Relaxed surfaces of La4As3 (I-43d)

Miller indices refer to the conventional cell with roughly a = 9.3 Å. A slab's termination, or an adsorbate's site, needn't be the most stable one. Unless it was free, the lattice is the bulk crystal's, which may come from another functional.

A (100) slab (18 As and 24 La atoms), relaxed in r2SCAN with the first 17 atoms held:
42
Lattice="9.2248 0 0 0 9.2248 0 0 0 28.9443" pbc="T T F"
La 0.62 0.62 11.899
La 8.605 3.992 11.899
As 0 6.919 12.432
La 2.926 6.298 12.965
La 6.298 7.539 12.965
As 3.459 0 13.586
As 5.766 4.612 13.586
La 6.298 1.686 14.206
La 2.926 2.926 14.206
As 0 2.306 14.739
La 8.605 5.233 15.272
La 0.62 8.605 15.272
As 2.306 5.766 15.892
As 6.919 8.072 15.892
La 5.233 5.233 16.512
La 3.992 8.605 16.512
As 4.612 2.306 17.045
As 4.612 2.306 8.138
La 7.461 1.894 8.414
La 1.764 2.718 8.414
As 8.502 4.634 8.902
As 0.723 9.203 8.902
La 1.718 6.428 9.709
La 7.507 7.409 9.709
As 4.612 6.919 10.292
La 4.01 0.547 10.568
La 5.214 4.066 10.568
As 6.901 1.193 11.255
As 2.324 3.42 11.255
La 7.572 1.724 17.582
La 1.653 2.888 17.582
As 8.093 4.68 18.213
As 1.131 9.157 18.213
La 1.765 6.222 18.855
La 7.46 7.615 18.855
As 4.612 6.919 19.178
La 4.061 0.558 19.789
La 5.164 4.055 19.789
As 6.815 1.43 20.565
As 2.41 3.183 20.565
La 0.472 0.825 20.897
La 8.753 3.787 20.897

A (211) slab (18 As and 24 La atoms), relaxed in r2SCAN with the first 18 atoms held:
42
Lattice="7.9889 0 0 0 13.0459 0 0 0 26.5742" pbc="T T F"
La 3.636 0 11.222
La 7.631 6.523 11.222
La 4.968 8.907 11.586
La 0.973 10.661 11.586
La 2.406 3.261 12.092
La 6.4 3.261 12.092
As 0.666 0.815 12.563
As 4.66 5.708 12.563
La 2.305 7.4 13.469
As 7.323 8.969 13.505
As 3.329 10.6 13.505
La 6.299 12.169 13.469
As 4.66 1.631 13.975
As 0.666 4.892 13.975
La 2.305 0 14.988
La 6.299 6.523 14.988
La 7.631 2.384 15.352
La 3.636 4.139 15.352
La 2.339 2.045 8.086
La 6.333 4.478 8.086
La 7.775 9.617 8.545
La 3.78 9.952 8.545
As 5.783 7.407 8.777
As 1.789 12.162 8.777
As 4.643 2.577 9.725
As 0.649 3.946 9.725
La 7.461 0.846 9.805
La 3.467 5.677 9.805
As 1.99 8.237 10.19
As 5.985 11.332 10.19
La 1.065 9.708 16.14
La 5.06 9.861 16.14
As 3.253 7.261 16.328
As 7.248 12.308 16.328
La 4.861 1.037 17.19
La 0.867 5.486 17.19
As 2.062 2.445 17.27
As 6.056 4.078 17.27
As 7.131 7.996 17.664
As 3.137 11.572 17.664
La 0.944 0.127 18.503
La 4.938 6.396 18.503

A (321) slab (30 As and 40 La atoms), relaxed in r2SCAN with the first 29 atoms held:
70
Lattice="7.9889 0 0 -2.663 19.9279 0 0 0 29.2932" pbc="T T F"
As 0.666 14.768 12.158
La 4.968 6.352 12.419
La 3.636 16.315 12.419
As 4.66 3.025 12.774
La 0.973 8.074 12.751
La 3.636 10.484 12.844
As 1.997 18.682 13.391
As 0.666 1.957 14.007
La 2.305 4.516 13.984
La -0.358 16.89 14.077
As -0.666 6.05 14.315
As 0.666 11.032 14.315
La -1.589 13.522 14.315
La 2.406 13.522 14.315
As 3.329 7.651 14.623
La 6.299 9.198 14.885
La 4.968 19.162 14.885
La 3.636 0.957 15.216
As 4.66 15.836 15.24
La 6.299 3.367 15.31
As 4.66 11.565 15.856
La 2.305 17.326 16.449
La 2.305 9.773 16.542
As 0.666 14.768 16.472
As 3.329 3.914 16.781
La 1.074 6.405 16.781
La 5.069 6.405 16.781
As -0.666 18.86 16.781
As 5.992 0.534 17.089
La 6.401 2.692 8.26
La 4.833 18.748 9.11
As 3.499 16.063 9.224
As 4.789 0.44 9.311
As 5.742 5.439 9.349
La -0.208 7.635 9.566
La 3.777 7.963 9.643
As 0.643 1.756 9.726
La 3.464 3.451 10.07
La 2.396 13.398 10.062
As 1.798 10.126 10.27
La 1.179 17.624 10.319
La -1.77 15.211 10.37
As 1.996 5.944 10.909
As 5.994 9.012 11.507
La -0.336 4.086 11.57
La -0.493 11.582 11.597
As -1.897 18.057 11.723
La 2.394 0.701 11.911
La 6.402 0.744 11.895
As 4.629 13.198 11.923
La 0.946 1.991 17.266
La -0.363 12.002 17.289
La 3.621 13.763 17.638
As -0.723 8.818 17.683
La -1.71 16.151 17.697
As 7.273 4.456 18.216
La 4.834 10.276 18.832
La 5.046 2.609 18.935
As 3.114 7.569 18.944
As 2.053 11.707 19.219
As 3.253 16.642 19.256
La 1.007 19.01 19.328
La 5.178 19.105 19.275
La 1.96 4.608 19.534
As 6.043 13.28 19.502
La 0.851 14.704 19.703
As 2.29 1.659 19.965
La 0.949 9.172 19.982
As -0.863 17.071 20.642
La 4.961 15.322 21.171

A (332) slab (36 As and 48 La atoms), relaxed in r2SCAN with the first 32 atoms held:
84
Lattice="13.0459 0 0 0 15.2976 0 0 0 28.7627" pbc="T T F"
La 9.784 1.63 12.472
La 3.261 9.279 12.472
La 2.384 0.134 12.737
La 10.661 7.783 12.737
As 11.415 4.52 13.001
As 1.631 12.169 13.001
La 6.523 6.445 13.076
La 6.523 14.094 13.076
As 2.446 3.129 13.247
As 10.6 10.778 13.247
As 12.23 0.348 13.739
La 5.646 2.22 13.72
As 0.815 7.996 13.739
La 7.4 9.869 13.72
La 3.261 5.802 14.439
La 9.784 13.451 14.439
La 8.907 4.306 14.704
La 4.139 11.955 14.704
As 8.154 1.043 14.968
La 0 2.968 15.042
As 4.892 8.692 14.968
La 0 10.617 15.042
As 8.969 7.301 15.214
As 4.077 14.95 15.214
As 5.708 4.52 15.706
La 12.169 6.392 15.687
As 7.338 12.169 15.706
La 0.877 14.041 15.687
La 3.261 2.326 16.406
La 9.784 9.974 16.406
La 10.661 0.83 16.67
La 2.384 8.479 16.67
La 12.159 4.584 8.212
La 0.886 12.233 8.212
La 2.997 1.186 8.76
La 10.049 8.835 8.76
La 2.161 7.169 8.985
La 10.885 14.818 8.985
As 1.8 3.979 9.07
As 11.246 11.628 9.07
As 10.38 2.442 9.331
As 2.666 10.091 9.331
As 12.205 7.179 9.767
As 0.841 14.827 9.767
La 7.432 1.459 9.907
La 5.614 9.108 9.907
La 9.686 5.155 10.666
La 3.36 12.804 10.666
La 4.236 3.746 10.913
La 8.81 11.395 10.913
As 4.845 0.466 11.014
As 8.201 8.115 11.014
La 0.006 2.242 11.095
La 13.04 9.891 11.095
As 4.073 6.71 11.225
As 8.973 14.359 11.225
As 7.343 3.733 11.819
La 0.853 5.651 11.786
As 5.703 11.382 11.819
La 12.193 13.3 11.786
As 1.729 5.14 16.946
La 6.544 7.223 16.931
As 11.317 12.789 16.946
La 6.502 14.872 16.931
As 10.642 3.964 17.184
As 2.403 11.613 17.184
As 0.747 1.047 17.613
As 12.299 8.696 17.613
La 7.633 3.055 17.846
La 5.413 10.704 17.846
La 9.796 6.728 18.321
La 3.249 14.377 18.321
La 4.333 5.006 18.588
La 8.713 12.655 18.588
La 0.036 3.593 18.708
La 13.009 11.242 18.708
As 4.9 1.806 18.858
As 8.146 9.455 18.858
As 8.813 0.398 19.017
As 4.233 8.047 19.017
As 7.289 5.485 19.557
As 5.757 13.134 19.557
La 6.534 0.323 20.657
La 6.512 7.972 20.657

A (211) slab (18 As and 24 La atoms), relaxed in r2SCAN with the first 16 atoms held:
42
Lattice="7.9889 0 0 0 13.0459 0 0 0 26.9381" pbc="T T F"
La 4.968 8.907 11.586
La 0.973 10.661 11.586
La 2.406 3.261 12.092
La 6.4 3.261 12.092
As 0.666 0.815 12.563
As 4.66 5.708 12.563
La 2.305 7.4 13.469
As 7.323 8.969 13.505
As 3.329 10.6 13.505
La 6.299 12.169 13.469
As 4.66 1.631 13.975
As 0.666 4.892 13.975
La 2.305 0 14.988
La 6.299 6.523 14.988
La 7.631 2.384 15.352
La 3.636 4.139 15.352
La 6.437 4.514 8.112
La 3.785 9.831 8.479
La 7.792 9.553 8.564
As 5.741 7.35 8.778
As 1.765 11.95 8.804
As 4.773 2.652 9.628
La 7.676 0.833 9.692
As 0.62 3.928 9.797
La 3.419 5.594 9.829
As 5.966 11.38 10.131
As 2.025 8.214 10.227
La 3.644 0.098 10.883
La 7.667 6.54 11.216
La 0.991 9.936 15.828
La 5.054 9.881 16.084
As 7.212 12.372 16.331
As 3.3 7.255 16.381
La 4.824 1.002 17.18
As 2.056 2.381 17.242
As 6.045 4.032 17.261
La 0.897 5.356 17.258
As 7.301 8.039 17.65
As 3.117 11.442 17.762
La 0.922 0.083 18.524
La 5.049 6.377 18.6
La 2.059 8.736 18.723

A (431) slab (36 As and 48 La atoms), relaxed in r2SCAN with the first 35 atoms held:
84
Lattice="7.9889 0 0 2.663 27.1571 0 0 0 28.6157" pbc="T T F"
La 8.962 22.277 11.856
As 5.992 7.834 12.134
La 7.631 10.384 12.343
As 4.66 1.697 12.812
La 4.968 5.043 12.761
As 4.66 11.881 12.812
As 7.323 24.546 13.038
La 0.973 6.728 13.247
As 8.655 13.448 13.265
As 5.992 16.843 13.265
La 3.737 19.323 13.491
La 7.732 19.323 13.491
La 3.636 9.12 13.559
La 4.968 22.698 13.559
La 3.636 14.965 13.665
As 0.666 0.522 13.943
La 2.305 3.072 14.152
As 7.323 4.57 14.621
As 9.986 21.543 14.621
La 10.294 24.888 14.57
As 1.997 17.234 14.848
As 3.329 6.136 15.074
As 8.655 9.531 15.074
La 6.299 26.573 15.057
La 2.406 12.012 15.3
La 6.4 12.012 15.3
La 6.299 1.808 15.368
La 7.631 15.387 15.368
La 6.299 7.654 15.475
As 5.992 20.368 15.752
La 7.631 22.918 15.961
As 4.66 14.231 16.431
La 4.968 17.577 16.379
As 4.66 24.415 16.431
As 4.66 9.923 16.657
La 6.442 1.78 8.269
As 8.834 22.391 8.657
La 10.232 25.039 8.758
As 7.502 26.612 9.144
La 7.763 19.591 9.186
As 7.197 16.608 9.433
As 5.747 4.383 9.619
As 0.66 0.727 9.688
La 3.546 21.426 9.69
La 6.497 23.796 9.838
La 7.786 6.548 10.102
La 3.809 6.874 10.104
La 3.452 2.361 10.157
As 3.455 14.911 10.513
La 4.758 17.618 10.597
As 1.835 8.931 10.94
La 2.413 12.23 11.031
As 1.976 19.248 11.064
As 2.029 4.772 11.239
La 6.26 14.181 11.275
As 3.408 24.087 11.335
As 5.994 20.725 11.363
La 9.074 16.376 11.609
La 7.664 2.879 11.725
La 5.074 26.602 11.764
La 9.084 26.65 11.757
La 8.956 19.256 16.835
As 3.356 2.234 16.878
As 8.659 25.957 16.947
La 1.071 4.536 17.132
La 2.394 8.058 17.106
La 3.64 21.639 17.104
La 5.242 4.696 17.165
La 0.905 0.406 17.282
As 8.447 12.984 17.558
La 2.198 15.631 17.678
La 7.336 10.009 17.954
As 7.657 7.027 18.077
As 7.406 17.052 18.218
As 7.134 2.597 18.341
As 3.386 18.631 18.663
As 8.596 21.915 18.684
La 6.286 14.474 18.775
La 6.433 24.208 18.848
La 2.464 24.331 18.804
La 4.96 0.795 18.865
La 6.183 20.033 18.991
As 4.486 22.33 20.126
La 2.333 20.52 20.514
